Trigonal Bi2PoSe2 from first principles

The starting structure is a guess, made by putting other elements into another crystal's structure, with its cell estimated from like compounds, by learned potentials and a fit to DFT's volumes.

Method
Structure relaxed by r2SCAN+D3(BJ) in our DFT code. Also run on that structure: the hybrid HSE06+D3(BJ) (our DFT code). Relaxed separately: rVV10 (our DFT code).

Computing times, on virtual CPUs of a shared AMD EPYC server
Method | k-points | One run
r2SCAN+D3(BJ) (our DFT code) | 7×7×7 | 88 s on 1 CPU
r2SCAN+D3(BJ) (VASP) | 7×7×7 | not given
rVV10 (our DFT code) | 7×7×7 | 85 s on 1 CPU
r2SCAN+rVV10 (VASP) | 7×7×7 | not given
TASK (VASP) | 7×7×7 | not given
HISS (our DFT code) | 4×4×4 | 1.9 min on 2 CPUs
HSE06+D3(BJ) (our DFT code) | 4×4×4 | 96 s on 2 CPUs
One run is the wall time to compute the 5-atom cell from scratch, at fixed geometry with those k-points, plus any analysis of its bands, orbitals and charges, which differs between methods. Semilocal runs correct the energies, forces and stresses of HISS (our DFT code) and HSE06+D3(BJ) (our DFT code) for a coarse k-mesh, and a single run's time leaves them out.

Spin-orbit coupling is left out of the properties listed below, though the crystal holds Bi. Spin-orbit coupling splits the 6p bands of Po by 2 eV or more, so the gaps, masses and densities of states of a method without it are rough. The HSE06+D3(BJ) k-mesh is coarse, which can put its gap about 0.1 eV off.

Structure
The crystal is trigonal (R3m). Its primitive cell in JSON:
{"lattice_angstrom": [[-4.2572, 0.0, 0.0], [-2.1286, 3.6869, 0.0], [2.1286, -1.229, -9.9288]], "species": ["Se", "Se", "Bi", "Bi", "Po"], "fractional": [[0.6032, 0.6032, 0.8095], [0.8248, 0.8248, 0.4744], [0.0019, 0.0019, 0.0056], [0.2093, 0.2093, 0.6278], [0.3979, 0.3979, 0.1936]]}

Properties
Property | r2SCAN+D3(BJ) | HSE06+D3(BJ) | rVV10
Band gap (eV) | 0.51 | 0.62 | 0.26
Formation energy (eV/atom) | −0.361 | n/a | −0.311
Volume per atom (Å³) | 31.17 | n/a | 32.39
Bulk modulus (GPa) | n/a | n/a | 40

In r2SCAN+D3(BJ) the gap is direct. TASK in the program VASP disagrees on the band gap, giving 0.90 eV.

Stability
At 0 K, rVV10 finds no imaginary vibration at the zone centre.